Relaxed crystal structures

Ti2NCl2 (P-3m1), relaxed in r2SCAN:
{"group": "P-3m1", "cell": {"a": 3.225, "c": 8.743}, "sites": [["Ti", "2d", "1/3", "2/3", 0.1157], ["Cl", "2d", "2/3", "1/3", 0.3069], ["N", "1a", 0, 0, 0]]}

Ti2NF2 (P-3m1), relaxed in r2SCAN:
{"group": "P-3m1", "cell": {"a": 3.048, "c": 6.989}, "sites": [["Ti", "2d", "1/3", "2/3", 0.1518], ["F", "2d", "2/3", "1/3", 0.3271], ["N", "1a", 0, 0, 0]]}

Ti3N2Cl2 (R-3m), relaxed in r2SCAN:
{"group": "R-3m", "cell": {"a": 3.177, "c": 33.45}, "sites": [["Ti", "3a", 0, 0, 0], ["Ti", "6c", 0, 0, 0.2689], ["N", "6c", 0, 0, 0.3705], ["Cl", "6c", 0, 0, 0.1158]]}

Ti3N2F2 (R-3m), relaxed in r2SCAN:
{"group": "R-3m", "cell": {"a": 3.028, "c": 28.582}, "sites": [["Ti", "3a", 0, 0, 0], ["Ti", "6c", 0, 0, 0.2523], ["N", "6c", 0, 0, 0.3769], ["F", "6c", 0, 0, 0.124]]}

Ti2Au2N (P-3m1), relaxed in r2SCAN:
{"group": "P-3m1", "cell": {"a": 3.033, "c": 8.97}, "sites": [["Ti", "2d", "1/3", "2/3", 0.1253], ["Au", "2d", "2/3", "1/3", 0.3659], ["N", "1a", 0, 0, 0]]}

Ti2Au4N (P-3m1), no spin, relaxed in r2SCAN:
{"group": "P-3m1", "cell": {"a": 3.01, "c": 13.639}, "sites": [["Ti", "2d", "1/3", "2/3", 0.0827], ["Au", "2d", "2/3", "1/3", 0.2409], ["Au", "2d", "1/3", "2/3", 0.4144], ["N", "1a", 0, 0, 0]]}

Ti4Au4N3 (R-3m), relaxed in r2SCAN:
{"group": "R-3m", "cell": {"a": 2.999, "c": 55.656}, "sites": [["Ti", "6c", 0, 0, 0.3557], ["Ti", "6c", 0, 0, 0.0643], ["Au", "6c", 0, 0, 0.4367], ["Au", "6c", 0, 0, 0.1458], ["N", "3a", 0, 0, 0], ["N", "6c", 0, 0, 0.2891]]}

Ti2Pt2N (P-3m1), relaxed in r2SCAN:
{"group": "P-3m1", "cell": {"a": 2.924, "c": 8.891}, "sites": [["Ti", "2d", "1/3", "2/3", 0.1333], ["Pt", "2d", "2/3", "1/3", 0.3669], ["N", "1a", 0, 0, 0]]}

Ti3Au4N2 (P-3m1), relaxed in r2SCAN:
{"group": "P-3m1", "cell": {"a": 3.044, "c": 15.721}, "sites": [["Ti", "1a", 0, 0, 0], ["Ti", "2d", "2/3", "1/3", 0.146], ["Au", "2c", 0, 0, 0.2816], ["Au", "2d", "1/3", "2/3", 0.4279], ["N", "2d", "1/3", "2/3", 0.0797]]}

HfTi3Ru4 (Im-3m), relaxed in r2SCAN:
{"group": "Im-3m", "cell": {"a": 6.224}, "sites": [["Hf", "2a", 0, 0, 0], ["Ti", "6b", 0, 0.5, 0.5], ["Ru", "8c", 0.25, 0.25, 0.25]]}

Ti4Au4N3 (P-6m2), relaxed in r2SCAN:
{"group": "P-6m2", "cell": {"a": 2.995, "c": 37.138}, "sites": [["Au", "1a", 0, 0, 0], ["Ti", "2h", "1/3", "2/3", 0.061], ["N", "2i", "2/3", "1/3", 0.0912], ["Ti", "2g", 0, 0, 0.1239], ["N", "2h", "1/3", "2/3", 0.1575], ["Ti", "2i", "2/3", "1/3", 0.1911], ["N", "2g", 0, 0, 0.2238], ["Ti", "2h", "1/3", "2/3", 0.2539], ["Au", "2i", "2/3", "1/3", 0.3125], ["Au", "2g", 0, 0, 0.3759], ["Au", "2h", "1/3", "2/3", 0.438], ["Au", "1f", "2/3", "1/3", 0.5]]}

Ti4Au4N3 (P4/mmm), relaxed in r2SCAN:
{"group": "P4/mmm", "cell": {"a": 2.924, "c": 17.928}, "sites": [["Ti", "1a", 0, 0, 0], ["N", "1c", 0.5, 0.5, 0], ["Ti", "2h", 0.5, 0.5, 0.1186], ["N", "2g", 0, 0, 0.1178], ["Au", "2h", 0.5, 0.5, 0.275], ["Au", "2g", 0, 0, 0.3944], ["Ti", "1d", 0.5, 0.5, 0.5]]}
